Relaxed structures from a DFT study of an adlayer of SiH on Ni/Si-terminated NiSi(111)

They can include metastable forms and reference structures, such as a clean host or a free molecule. Learned potentials proposed many of the starting structures, and made any amorphous part.

A slab (H6Ni42Si54), relaxed in rev-vdW-DF2 with the first 51 atoms held:
102
Lattice="12.2077 0 0 -3.6401 9.4845 0 0 0 25" pbc="T T F"
Si 10.925 0.632 6
Si 5.643 3.794 6
Si 0.36 6.955 6
Ni 10.224 2.833 6.214
Ni 4.942 5.995 6.214
Ni -0.341 9.156 6.214
Si 5.426 0.475 6.349
Si 0.144 3.637 6.349
Si 7.069 6.798 6.349
Si 1.746 1.488 6.425
Si 8.671 4.65 6.425
Si 3.389 7.811 6.425
Ni 3.874 2.291 6.56
Ni -1.409 5.453 6.56
Ni 5.516 8.614 6.56
Si 8.455 1.331 6.774
Si 3.172 4.492 6.774
Si -2.11 7.654 6.774
Ni 6.365 2.25 7.511
Ni 1.083 5.412 7.511
Ni 8.008 8.573 7.511
Ni -0.119 1.743 7.78
Ni 6.806 4.905 7.78
Ni 1.523 8.066 7.78
Si 9.998 2.662 8.517
Si 4.716 5.824 8.517
Si -0.567 8.985 8.517
Ni 2.372 1.702 8.731
Ni 9.297 4.863 8.731
Ni 4.015 8.025 8.731
Si 6.102 0.357 8.942
Si 4.499 2.505 8.866
Si 0.82 3.518 8.942
Si -0.783 5.667 8.866
Si 7.745 6.68 8.942
Si 6.142 8.828 8.866
Ni 8.229 1.16 9.077
Ni 2.947 4.321 9.077
Ni -2.336 7.483 9.077
Si 0.603 0.2 9.291
Si 7.528 3.361 9.291
Si 2.246 6.522 9.291
Ni 10.721 1.119 10.028
Ni 5.438 4.28 10.028
Ni 0.156 7.441 10.028
Ni 4.236 0.612 10.296
Ni -1.046 3.773 10.296
Ni 5.879 6.934 10.296
Si 2.147 1.531 11.033
Si 9.072 4.692 11.033
Si 3.789 7.854 11.033
Ni 6.732 0.584 11.218
Ni 8.368 6.872 11.185
Ni 1.406 3.725 11.344
Si 8.853 1.363 11.4
Si 5.186 2.399 11.437
Si 3.554 4.51 11.389
Si -1.715 7.657 11.43
Si -0.132 5.54 11.477
Si 6.754 8.694 11.489
Ni -3.313 9.446 11.501
Ni 7.312 3.209 11.633
Ni 2.021 6.363 11.634
Si 6.618 5.4 11.78
Si 1.362 8.556 11.75
Si -0.302 2.207 11.882
Ni 9.829 3.122 12.496
Ni 4.53 6.273 12.471
Ni -0.759 9.427 12.542
Ni 3.31 2.61 12.769
Ni -2.015 5.801 12.912
Ni 4.904 8.931 12.926
Si 6.421 0.416 13.507
Si 8.118 6.768 13.473
Si 0.97 0.288 13.629
Ni 5.676 2.551 13.735
Ni 0.433 5.641 13.709
Si 1.385 3.503 13.849
Ni 7.374 8.893 13.79
Ni 1.209 8.164 13.935
Si 9.482 1.285 13.979
Si 4.257 4.395 13.994
Ni 6.449 5.055 13.988
Si 2.591 6.151 14.025
Si 7.833 3.024 14.061
Si -0.972 7.542 14.126
Ni -0.556 1.904 14.224
Si 4.063 0.961 14.28
Si -1.18 4.134 14.323
Si 5.77 7.234 14.362
Si 8.855 4.985 14.918
Si 3.588 8.115 14.895
Si 11.774 0.175 15.884
Si 0.981 2.349 15.95
Si -1.986 8.464 16.136
H 3.544 8.776 16.247
Si 2.878 0.963 16.312
H 8.77 5.674 16.251
H 10.745 0.102 16.985
H 0.578 3.321 17.026
H -1.973 7.464 17.265
H 3.671 1.278 17.547

A slab (H9Ni42Si57), relaxed in rev-vdW-DF2 with the first 51 atoms held:
108
Lattice="12.2077 0 0 -3.6401 9.4845 0 0 0 25" pbc="T T F"
Si 10.925 0.632 6
Si 5.643 3.794 6
Si 0.36 6.955 6
Ni 10.224 2.833 6.214
Ni 4.942 5.995 6.214
Ni -0.341 9.156 6.214
Si 5.426 0.475 6.349
Si 0.144 3.637 6.349
Si 7.069 6.798 6.349
Si 1.746 1.488 6.425
Si 8.671 4.65 6.425
Si 3.389 7.811 6.425
Ni 3.874 2.291 6.56
Ni -1.409 5.453 6.56
Ni 5.516 8.614 6.56
Si 8.455 1.331 6.774
Si 3.172 4.492 6.774
Si -2.11 7.654 6.774
Ni 6.365 2.25 7.511
Ni 1.083 5.412 7.511
Ni 8.008 8.573 7.511
Ni -0.119 1.743 7.78
Ni 6.806 4.905 7.78
Ni 1.523 8.066 7.78
Si 9.998 2.662 8.517
Si 4.716 5.824 8.517
Si -0.567 8.985 8.517
Ni 2.372 1.702 8.731
Ni 9.297 4.863 8.731
Ni 4.015 8.025 8.731
Si 6.102 0.357 8.942
Si 4.499 2.505 8.866
Si 0.82 3.518 8.942
Si -0.783 5.667 8.866
Si 7.745 6.68 8.942
Si 6.142 8.828 8.866
Ni 8.229 1.16 9.077
Ni 2.947 4.321 9.077
Ni -2.336 7.483 9.077
Si 0.603 0.2 9.291
Si 7.528 3.361 9.291
Si 2.246 6.522 9.291
Ni 10.721 1.119 10.028
Ni 5.438 4.28 10.028
Ni 0.156 7.441 10.028
Ni 4.236 0.612 10.296
Ni -1.046 3.773 10.296
Ni 5.879 6.934 10.296
Si 2.147 1.531 11.033
Si 9.072 4.692 11.033
Si 3.789 7.854 11.033
Ni 1.44 3.739 11.209
Ni 8.385 6.892 11.224
Ni 6.688 0.575 11.33
Si 8.826 1.327 11.38
Si 5.169 2.398 11.412
Si 3.572 4.549 11.407
Si -1.685 7.69 11.425
Si 6.824 8.711 11.397
Si -0.133 5.545 11.471
Ni 0.401 0.029 11.593
Ni 7.3 3.206 11.573
Ni 1.995 6.349 11.63
Si -0.299 2.23 11.826
Si 6.612 5.41 11.79
Si 1.29 8.537 11.809
Ni 9.774 3.089 12.465
Ni 2.866 0.005 12.581
Ni 4.454 6.283 12.646
Ni 3.33 2.638 12.765
Ni 4.94 8.923 12.758
Ni -1.983 5.774 12.917
Si 1.313 3.383 13.515
Si 8.086 6.755 13.517
Ni 5.773 2.544 13.632
Ni 7.372 8.866 13.613
Si 6.481 0.318 13.729
Ni 0.473 5.589 13.78
Si 9.65 1.226 13.912
Si 7.892 3.215 13.871
Ni 6.452 5.08 14
Si 2.578 6.371 13.954
Si -1.003 7.579 14.034
Si -2.669 9.325 13.986
Ni -0.391 1.848 14.146
Si 4.295 4.316 14.14
Ni 1.123 8.3 14.078
Si 4.083 1.066 14.306
Si -1.237 4.061 14.264
Si 5.728 7.331 14.312
Si 8.869 5.059 14.964
Si 7.957 0.937 15.518
Si 2.473 7.777 15.849
Si 0.866 4.844 15.975
Si 0.913 1.046 16.071
Si 3.137 4.139 16.228
Si -0.51 2.927 16.253
Si 4.732 8.233 16.259
Si 3.14 1.765 16.356
H 8.836 5.641 16.352
H 7.51 1.903 16.587
H 0.373 5.843 16.985
H -3.241 9.48 17.018
H 1.723 7.419 17.099
H 10.586 2.81 17.255
H 3.842 4.796 17.39
H 3.742 1.158 17.592
H 5.198 7.906 17.648

A slab (H9Ni42Si57), relaxed in rev-vdW-DF2 with the first 51 atoms held:
108
Lattice="12.2077 0 0 -3.6401 9.4845 0 0 0 25" pbc="T T F"
Si 10.925 0.632 6
Si 5.643 3.794 6
Si 0.36 6.955 6
Ni 10.224 2.833 6.214
Ni 4.942 5.995 6.214
Ni -0.341 9.156 6.214
Si 5.426 0.475 6.349
Si 0.144 3.637 6.349
Si 7.069 6.798 6.349
Si 1.746 1.488 6.425
Si 8.671 4.65 6.425
Si 3.389 7.811 6.425
Ni 3.874 2.291 6.56
Ni -1.409 5.453 6.56
Ni 5.516 8.614 6.56
Si 8.455 1.331 6.774
Si 3.172 4.492 6.774
Si -2.11 7.654 6.774
Ni 6.365 2.25 7.511
Ni 1.083 5.412 7.511
Ni 8.008 8.573 7.511
Ni -0.119 1.743 7.78
Ni 6.806 4.905 7.78
Ni 1.523 8.066 7.78
Si 9.998 2.662 8.517
Si 4.716 5.824 8.517
Si -0.567 8.985 8.517
Ni 2.372 1.702 8.731
Ni 9.297 4.863 8.731
Ni 4.015 8.025 8.731
Si 6.102 0.357 8.942
Si 4.499 2.505 8.866
Si 0.82 3.518 8.942
Si -0.783 5.667 8.866
Si 7.745 6.68 8.942
Si 6.142 8.828 8.866
Ni 8.229 1.16 9.077
Ni 2.947 4.321 9.077
Ni -2.336 7.483 9.077
Si 0.603 0.2 9.291
Si 7.528 3.361 9.291
Si 2.246 6.522 9.291
Ni 10.721 1.119 10.028
Ni 5.438 4.28 10.028
Ni 0.156 7.441 10.028
Ni 4.236 0.612 10.296
Ni -1.046 3.773 10.296
Ni 5.879 6.934 10.296
Si 2.147 1.531 11.033
Si 9.072 4.692 11.033
Si 3.789 7.854 11.033
Ni 6.687 0.574 11.227
Ni 1.43 3.727 11.181
Ni 8.377 6.896 11.152
Si 8.853 1.353 11.416
Si 3.561 4.526 11.409
Si -1.693 7.73 11.431
Si 5.156 2.401 11.484
Si -0.112 5.55 11.484
Si 6.821 8.707 11.488
Ni 0.365 0.034 11.587
Ni 7.307 3.183 11.578
Ni 2.007 6.362 11.603
Si 6.544 5.379 11.785
Si 1.232 8.538 11.808
Si -0.345 2.255 11.888
Ni 9.736 3.126 12.594
Ni 4.438 6.273 12.627
Ni 2.757 0.025 12.706
Ni 3.274 2.666 12.829
Ni -1.99 5.84 12.758
Ni 4.917 8.937 12.752
Si 8.05 6.67 13.378
Si 6.416 0.272 13.502
Si 1.225 3.596 13.492
Ni 5.851 2.491 13.768
Ni 0.482 5.784 13.843
Ni 7.365 8.816 13.843
Si 0.835 0.409 13.888
Si 7.875 3.503 13.869
Si 2.578 6.594 13.947
Si 9.536 1.17 14.055
Si 4.292 4.338 14.11
Ni 6.4 5.246 14.075
Si -1.097 7.538 14.12
Ni 1.067 8.354 14.071
Ni -0.592 2.205 14.227
Si 4.007 1.122 14.388
Si 10.316 4.387 14.486
Si 5.439 7.43 14.467
Si 9.04 7.677 15.343
Si 7.54 1.427 15.364
Si 3.427 8.412 15.503
Si 8.313 5.296 15.56
Si 1.032 5.256 16.023
Si 0.771 1.558 16.052
Si 3.223 4.363 16.23
Si -0.57 3.534 16.272
Si 3.055 2.006 16.382
H 7.31 2.099 16.699
H 8.761 8.19 16.73
H 2.749 8.229 16.848
H 7.92 4.899 16.965
H 0.814 6.353 17.031
H 0.166 0.67 17.095
H 4.045 5.007 17.314
H 10.755 3.327 17.473
H 3.481 1.373 17.678

A slab (H9Ni42Si57), relaxed in rev-vdW-DF2 with the first 51 atoms held:
108
Lattice="12.2077 0 0 -3.6401 9.4845 0 0 0 25" pbc="T T F"
Si 10.925 0.632 6
Si 5.643 3.794 6
Si 0.36 6.955 6
Ni 10.224 2.833 6.214
Ni 4.942 5.995 6.214
Ni -0.341 9.156 6.214
Si 5.426 0.475 6.349
Si 0.144 3.637 6.349
Si 7.069 6.798 6.349
Si 1.746 1.488 6.425
Si 8.671 4.65 6.425
Si 3.389 7.811 6.425
Ni 3.874 2.291 6.56
Ni -1.409 5.453 6.56
Ni 5.516 8.614 6.56
Si 8.455 1.331 6.774
Si 3.172 4.492 6.774
Si -2.11 7.654 6.774
Ni 6.365 2.25 7.511
Ni 1.083 5.412 7.511
Ni 8.008 8.573 7.511
Ni -0.119 1.743 7.78
Ni 6.806 4.905 7.78
Ni 1.523 8.066 7.78
Si 9.998 2.662 8.517
Si 4.716 5.824 8.517
Si -0.567 8.985 8.517
Ni 2.372 1.702 8.731
Ni 9.297 4.863 8.731
Ni 4.015 8.025 8.731
Si 6.102 0.357 8.942
Si 4.499 2.505 8.866
Si 0.82 3.518 8.942
Si -0.783 5.667 8.866
Si 7.745 6.68 8.942
Si 6.142 8.828 8.866
Ni 8.229 1.16 9.077
Ni 2.947 4.321 9.077
Ni -2.336 7.483 9.077
Si 0.603 0.2 9.291
Si 7.528 3.361 9.291
Si 2.246 6.522 9.291
Ni 10.721 1.119 10.028
Ni 5.438 4.28 10.028
Ni 0.156 7.441 10.028
Ni 4.236 0.612 10.296
Ni -1.046 3.773 10.296
Ni 5.879 6.934 10.296
Si 2.147 1.531 11.033
Si 9.072 4.692 11.033
Si 3.789 7.854 11.033
Ni 1.429 3.739 11.212
Ni 8.377 6.896 11.202
Ni 6.707 0.585 11.269
Si 8.841 1.362 11.389
Si 5.181 2.403 11.39
Si 3.558 4.53 11.415
Si -1.682 7.671 11.432
Si 6.809 8.724 11.394
Si -0.094 5.547 11.526
Ni 0.392 0.021 11.579
Ni 7.326 3.218 11.645
Ni 2.034 6.361 11.635
Si 6.621 5.417 11.748
Si 1.291 8.548 11.75
Si -0.32 2.223 11.854
Ni 2.845 0.005 12.559
Ni 9.779 3.077 12.568
Ni 4.46 6.264 12.627
Ni 3.346 2.604 12.781
Ni 4.947 8.939 12.772
Ni -1.958 5.783 12.917
Si 1.318 3.419 13.509
Si 8.157 6.821 13.487
Si 6.525 0.15 13.588
Ni 5.811 2.421 13.62
Ni 7.363 8.899 13.61
Ni 6.511 5.064 13.92
Ni 0.64 5.688 13.869
Ni 1.093 8.265 13.932
Si 7.941 3.156 14.048
Si 4.351 4.274 14.041
Si -1.029 7.592 14.033
Si -2.69 9.386 13.956
Ni -0.476 1.907 14.17
Si 2.767 6.78 14.175
Si 5.79 7.291 14.246
Si 4.1 0.994 14.293
Si 9.524 1.062 14.262
Si -1.131 4.16 14.275
Si 8.896 5.109 14.914
Si 6.633 1.998 15.683
Si 0.847 1.106 16.049
Si 1.123 4.942 16.003
Si 4.25 7.588 15.984
Si 8.268 0.431 16.211
Si 3.306 4.031 16.191
Si 3.115 1.674 16.328
Si -0.408 3.113 16.285
H 8.897 5.747 16.277
H 5.929 2.672 16.836
H 0.29 0.069 16.984
H 0.85 5.968 17.072
H 4.373 6.846 17.285
H 10.748 3.043 17.356
H 4.08 4.561 17.368
H 8.826 0.762 17.578
H 3.66 1.058 17.586

A slab (H9Ni42Si57), relaxed in rev-vdW-DF2 with the first 51 atoms held:
108
Lattice="12.2077 0 0 -3.6401 9.4845 0 0 0 25" pbc="T T F"
Si 10.925 0.632 6
Si 5.643 3.794 6
Si 0.36 6.955 6
Ni 10.224 2.833 6.214
Ni 4.942 5.995 6.214
Ni -0.341 9.156 6.214
Si 5.426 0.475 6.349
Si 0.144 3.637 6.349
Si 7.069 6.798 6.349
Si 1.746 1.488 6.425
Si 8.671 4.65 6.425
Si 3.389 7.811 6.425
Ni 3.874 2.291 6.56
Ni -1.409 5.453 6.56
Ni 5.516 8.614 6.56
Si 8.455 1.331 6.774
Si 3.172 4.492 6.774
Si -2.11 7.654 6.774
Ni 6.365 2.25 7.511
Ni 1.083 5.412 7.511
Ni 8.008 8.573 7.511
Ni -0.119 1.743 7.78
Ni 6.806 4.905 7.78
Ni 1.523 8.066 7.78
Si 9.998 2.662 8.517
Si 4.716 5.824 8.517
Si -0.567 8.985 8.517
Ni 2.372 1.702 8.731
Ni 9.297 4.863 8.731
Ni 4.015 8.025 8.731
Si 6.102 0.357 8.942
Si 4.499 2.505 8.866
Si 0.82 3.518 8.942
Si -0.783 5.667 8.866
Si 7.745 6.68 8.942
Si 6.142 8.828 8.866
Ni 8.229 1.16 9.077
Ni 2.947 4.321 9.077
Ni -2.336 7.483 9.077
Si 0.603 0.2 9.291
Si 7.528 3.361 9.291
Si 2.246 6.522 9.291
Ni 10.721 1.119 10.028
Ni 5.438 4.28 10.028
Ni 0.156 7.441 10.028
Ni 4.236 0.612 10.296
Ni -1.046 3.773 10.296
Ni 5.879 6.934 10.296
Si 2.147 1.531 11.033
Si 9.072 4.692 11.033
Si 3.789 7.854 11.033
Ni 6.701 0.569 11.199
Ni 1.417 3.735 11.213
Ni 8.39 6.89 11.211
Si 8.832 1.365 11.362
Si 5.162 2.4 11.429
Si 3.548 4.521 11.385
Si -1.68 7.722 11.441
Si 6.809 8.715 11.432
Si -0.141 5.556 11.49
Ni 0.377 0.034 11.592
Ni 7.294 3.209 11.612
Ni 1.992 6.364 11.607
Si 6.619 5.421 11.806
Si 1.282 8.562 11.822
Si -0.336 2.228 11.859
Ni 4.474 6.272 12.537
Ni 2.859 0.047 12.599
Ni 9.735 3.083 12.569
Ni 4.92 8.974 12.732
Ni 3.322 2.654 12.814
Ni -1.982 5.849 12.923
Si 6.519 0.336 13.504
Si 1.267 3.418 13.517
Si 8.071 6.88 13.492
Ni 5.764 2.546 13.708
Ni 7.281 8.937 13.705
Ni 0.516 5.682 13.803
Si 2.629 6.495 13.894
Si 7.889 3.305 13.958
Ni 6.422 5.209 14.037
Si -2.731 9.388 13.984
Si 4.269 4.38 14.089
Si -0.975 7.656 14.055
Ni 1.205 8.336 14.094
Si 9.45 1.155 14.186
Ni -0.517 1.937 14.175
Si -1.24 4.175 14.28
Si 4.09 1.073 14.377
Si 5.507 7.391 14.357
Si 8.852 5.22 14.944
Si 3.375 8.188 15.538
Si 6.521 2.465 15.815
Si 0.976 4.992 15.976
Si 8.098 0.78 16.137
Si 0.826 1.155 16.054
Si 3.194 4.187 16.221
Si -0.49 3.127 16.283
H 8.85 5.805 16.329
Si 3.078 1.813 16.378
H 2.737 7.76 16.848
H 6.14 3.408 16.925
H 0.285 0.14 17.023
H 0.65 6.048 16.997
H 10.661 3.048 17.348
H 3.92 4.826 17.377
H 8.708 0.736 17.518
H 3.606 1.218 17.654

A slab (H12Ni42Si60), relaxed in rev-vdW-DF2 with the first 51 atoms held:
114
Lattice="12.2077 0 0 -3.6401 9.4845 0 0 0 25" pbc="T T F"
Si 10.925 0.632 6
Si 5.643 3.794 6
Si 0.36 6.955 6
Ni 10.224 2.833 6.214
Ni 4.942 5.995 6.214
Ni -0.341 9.156 6.214
Si 5.426 0.475 6.349
Si 0.144 3.637 6.349
Si 7.069 6.798 6.349
Si 1.746 1.488 6.425
Si 8.671 4.65 6.425
Si 3.389 7.811 6.425
Ni 3.874 2.291 6.56
Ni -1.409 5.453 6.56
Ni 5.516 8.614 6.56
Si 8.455 1.331 6.774
Si 3.172 4.492 6.774
Si -2.11 7.654 6.774
Ni 6.365 2.25 7.511
Ni 1.083 5.412 7.511
Ni 8.008 8.573 7.511
Ni -0.119 1.743 7.78
Ni 6.806 4.905 7.78
Ni 1.523 8.066 7.78
Si 9.998 2.662 8.517
Si 4.716 5.824 8.517
Si -0.567 8.985 8.517
Ni 2.372 1.702 8.731
Ni 9.297 4.863 8.731
Ni 4.015 8.025 8.731
Si 6.102 0.357 8.942
Si 4.499 2.505 8.866
Si 0.82 3.518 8.942
Si -0.783 5.667 8.866
Si 7.745 6.68 8.942
Si 6.142 8.828 8.866
Ni 8.229 1.16 9.077
Ni 2.947 4.321 9.077
Ni -2.336 7.483 9.077
Si 0.603 0.2 9.291
Si 7.528 3.361 9.291
Si 2.246 6.522 9.291
Ni 10.721 1.119 10.028
Ni 5.438 4.28 10.028
Ni 0.156 7.441 10.028
Ni 4.236 0.612 10.296
Ni -1.046 3.773 10.296
Ni 5.879 6.934 10.296
Si 2.147 1.531 11.033
Si 9.072 4.692 11.033
Si 3.789 7.854 11.033
Ni 6.711 0.567 11.2
Ni 1.469 3.726 11.165
Ni 8.349 6.904 11.278
Si 8.841 1.353 11.401
Si 3.596 4.556 11.438
Si -0.049 5.545 11.447
Si -1.692 7.721 11.418
Si 6.811 8.723 11.392
Si 5.158 2.388 11.463
Ni 0.388 0.034 11.557
Ni 7.288 3.191 11.649
Ni 2.051 6.339 11.583
Si 6.536 5.383 11.768
Si 1.261 8.546 11.808
Si -0.317 2.277 11.87
Ni 9.739 3.081 12.599
Ni 2.752 0.042 12.659
Ni -1.93 5.768 12.683
Ni 3.301 2.656 12.806
Ni 4.376 6.304 12.777
Ni 4.957 8.927 12.8
Si 6.513 0.216 13.49
Si 1.31 3.672 13.478
Si 8.16 6.465 13.582
Ni 7.507 8.658 13.555
Si 0.792 0.545 13.818
Ni 5.755 2.44 13.797
Ni 0.55 5.828 13.809
Si 9.746 1.094 13.985
Si 7.862 3.156 13.987
Ni 6.407 5.028 13.983
Si -1.036 7.519 14.011
Si 4.239 4.308 14.126
Ni 1.001 8.466 14.051
Ni -0.529 2.385 14.194
Si 2.589 6.775 14.194
Si 5.78 7.326 14.301
Si 3.903 1.121 14.444
Si 10.381 4.409 14.451
Si -3.057 8.011 15.128
Si 8.291 4.993 15.464
Si 6.344 1.667 15.937
Si 0.59 1.552 16.048
Si 1.031 5.277 15.995
Si 8.644 1.05 16.09
Si 3.171 4.273 16.245
Si 1.507 9.083 16.236
Si -0.573 3.618 16.291
Si 2.848 1.973 16.416
Si 5.285 8.203 16.422
Si 3.115 7.428 16.575
H 8.926 7.878 16.603
H 7.935 5.07 16.924
H -0.112 0.622 16.993
H 6.102 2.717 16.995
H 0.723 6.373 16.981
H 9.339 1.83 17.175
H 0.502 8.993 17.349
H 4.048 4.732 17.377
H 10.727 3.512 17.482
H 6.205 7.792 17.538
H 3.204 1.451 17.774
H 2.929 6.701 17.872

A slab (H12Ni42Si60), relaxed in rev-vdW-DF2 with the first 51 atoms held:
114
Lattice="12.2077 0 0 -3.6401 9.4845 0 0 0 25" pbc="T T F"
Si 10.925 0.632 6
Si 5.643 3.794 6
Si 0.36 6.955 6
Ni 10.224 2.833 6.214
Ni 4.942 5.995 6.214
Ni -0.341 9.156 6.214
Si 5.426 0.475 6.349
Si 0.144 3.637 6.349
Si 7.069 6.798 6.349
Si 1.746 1.488 6.425
Si 8.671 4.65 6.425
Si 3.389 7.811 6.425
Ni 3.874 2.291 6.56
Ni -1.409 5.453 6.56
Ni 5.516 8.614 6.56
Si 8.455 1.331 6.774
Si 3.172 4.492 6.774
Si -2.11 7.654 6.774
Ni 6.365 2.25 7.511
Ni 1.083 5.412 7.511
Ni 8.008 8.573 7.511
Ni -0.119 1.743 7.78
Ni 6.806 4.905 7.78
Ni 1.523 8.066 7.78
Si 9.998 2.662 8.517
Si 4.716 5.824 8.517
Si -0.567 8.985 8.517
Ni 2.372 1.702 8.731
Ni 9.297 4.863 8.731
Ni 4.015 8.025 8.731
Si 6.102 0.357 8.942
Si 4.499 2.505 8.866
Si 0.82 3.518 8.942
Si -0.783 5.667 8.866
Si 7.745 6.68 8.942
Si 6.142 8.828 8.866
Ni 8.229 1.16 9.077
Ni 2.947 4.321 9.077
Ni -2.336 7.483 9.077
Si 0.603 0.2 9.291
Si 7.528 3.361 9.291
Si 2.246 6.522 9.291
Ni 10.721 1.119 10.028
Ni 5.438 4.28 10.028
Ni 0.156 7.441 10.028
Ni 4.236 0.612 10.296
Ni -1.046 3.773 10.296
Ni 5.879 6.934 10.296
Si 2.147 1.531 11.033
Si 9.072 4.692 11.033
Si 3.789 7.854 11.033
Ni 6.72 0.583 11.223
Ni 1.444 3.73 11.183
Ni 8.356 6.9 11.247
Si 8.866 1.359 11.418
Si 3.578 4.546 11.412
Si -0.105 5.548 11.441
Si -1.688 7.691 11.434
Si 6.806 8.707 11.44
Si 5.159 2.394 11.451
Ni 7.299 3.143 11.541
Ni 2.008 6.346 11.616
Ni -3.243 9.482 11.551
Si 6.553 5.37 11.783
Si 1.333 8.566 11.792
Si -0.318 2.227 11.85
Ni 9.771 3.115 12.596
Ni 2.829 0.01 12.652
Ni 4.393 6.3 12.701
Ni 3.317 2.65 12.81
Ni -1.966 5.781 12.758
Ni 4.913 8.974 12.803
Si 1.273 3.474 13.483
Si 8.062 6.609 13.537
Si 6.535 0.342 13.602
Ni 7.427 8.868 13.626
Ni 5.865 2.542 13.748
Si 7.909 3.647 13.715
Si 0.931 0.297 13.847
Ni 0.417 5.646 13.791
Si 2.489 6.501 13.983
Ni 1.099 8.447 14.035
Si 9.607 1.184 14.054
Si 4.239 4.347 14.13
Ni 6.323 5.214 14.052
Si -0.978 7.546 14.065
Ni -0.486 2.081 14.184
Si 5.688 7.42 14.348
Si 4.073 1.144 14.379
Si -1.569 4.278 14.466
Si 9.306 7.323 15.411
Si 2.489 8.058 15.795
Si 0.895 1.294 16.037
Si 6.624 2.37 15.968
Si 0.965 5.069 15.964
Si 8.626 1.175 16.198
Si 3.174 4.258 16.249
Si 6.937 4.7 16.22
Si -0.398 3.202 16.295
Si 9.266 5.143 16.262
Si 4.741 8.338 16.308
Si 3.114 1.893 16.403
H 8.649 8.162 16.462
H 5.626 1.752 16.917
H 0.578 6.095 16.989
H 0.305 0.399 17.081
H 1.703 7.89 17.067
H 9.462 1.709 17.323
H 3.91 4.94 17.371
H 6.308 5.335 17.438
H 10.988 3.024 17.527
H 9.873 5.072 17.637
H 5.03 7.705 17.641
H 3.516 1.236 17.692

A slab (H12Ni42Si60), relaxed in rev-vdW-DF2 with the first 51 atoms held:
114
Lattice="12.2077 0 0 -3.6401 9.4845 0 0 0 25" pbc="T T F"
Si 10.925 0.632 6
Si 5.643 3.794 6
Si 0.36 6.955 6
Ni 10.224 2.833 6.214
Ni 4.942 5.995 6.214
Ni -0.341 9.156 6.214
Si 5.426 0.475 6.349
Si 0.144 3.637 6.349
Si 7.069 6.798 6.349
Si 1.746 1.488 6.425
Si 8.671 4.65 6.425
Si 3.389 7.811 6.425
Ni 3.874 2.291 6.56
Ni -1.409 5.453 6.56
Ni 5.516 8.614 6.56
Si 8.455 1.331 6.774
Si 3.172 4.492 6.774
Si -2.11 7.654 6.774
Ni 6.365 2.25 7.511
Ni 1.083 5.412 7.511
Ni 8.008 8.573 7.511
Ni -0.119 1.743 7.78
Ni 6.806 4.905 7.78
Ni 1.523 8.066 7.78
Si 9.998 2.662 8.517
Si 4.716 5.824 8.517
Si -0.567 8.985 8.517
Ni 2.372 1.702 8.731
Ni 9.297 4.863 8.731
Ni 4.015 8.025 8.731
Si 6.102 0.357 8.942
Si 4.499 2.505 8.866
Si 0.82 3.518 8.942
Si -0.783 5.667 8.866
Si 7.745 6.68 8.942
Si 6.142 8.828 8.866
Ni 8.229 1.16 9.077
Ni 2.947 4.321 9.077
Ni -2.336 7.483 9.077
Si 0.603 0.2 9.291
Si 7.528 3.361 9.291
Si 2.246 6.522 9.291
Ni 10.721 1.119 10.028
Ni 5.438 4.28 10.028
Ni 0.156 7.441 10.028
Ni 4.236 0.612 10.296
Ni -1.046 3.773 10.296
Ni 5.879 6.934 10.296
Si 2.147 1.531 11.033
Si 9.072 4.692 11.033
Si 3.789 7.854 11.033
Ni 6.741 0.576 11.175
Ni 1.438 3.747 11.242
Ni 8.361 6.893 11.204
Si 8.881 1.388 11.424
Si 5.156 2.395 11.443
Si 3.592 4.549 11.445
Si -0.129 5.55 11.416
Si -1.704 7.679 11.421
Si 6.804 8.707 11.453
Ni -3.276 9.449 11.526
Ni 7.293 3.17 11.618
Ni 2.034 6.323 11.575
Si -0.333 2.223 11.811
Si 6.591 5.401 11.813
Si 1.329 8.548 11.756
Ni -0.804 9.454 12.602
Ni 9.719 3.145 12.697
Ni 4.423 6.313 12.734
Ni 3.307 2.637 12.812
Ni -2.002 5.81 12.817
Ni 4.977 8.965 12.805
Si 6.56 0.265 13.458
Si 1.261 3.44 13.586
Ni 0.506 5.653 13.626
Si 8.167 6.668 13.567
Si 0.938 0.436 13.697
Ni 5.744 2.432 13.745
Ni 7.461 8.856 13.774
Si 2.564 6.747 13.94
Si 7.795 3.353 13.97
Ni 1.091 8.424 13.992
Si 9.574 1.195 14.12
Ni -0.528 2.108 14.09
Ni 6.386 5.303 14.059
Si -0.974 7.509 14.066
Si 4.338 4.281 14.156
Si 3.858 1.063 14.446
Si -1.252 4.284 14.419
Si 5.602 7.458 14.458
Si 1.497 5.447 15.648
Si 6.247 1.687 15.893
Si 7.683 4.815 15.851
Si 2.121 8.809 16.021
Si 8.266 8.768 15.991
Si 8.536 1.175 16.245
Si 0.277 1.578 16.21
Si -1.954 7.531 16.214
Si 3.235 4.055 16.254
Si 2.654 1.773 16.387
Si 9.93 5.211 16.355
Si 4.461 8.314 16.375
H 0.74 6.109 16.77
H 5.621 2.522 16.984
H 7.224 8.251 16.962
H 6.941 4.325 17.068
H 9.327 1.923 17.286
H -1.065 8.09 17.29
H 1.346 8.406 17.253
H -0.3 2.323 17.394
H 3.937 4.654 17.447
H 3.182 1.158 17.652
H 10.266 4.599 17.686
H 4.738 7.587 17.663
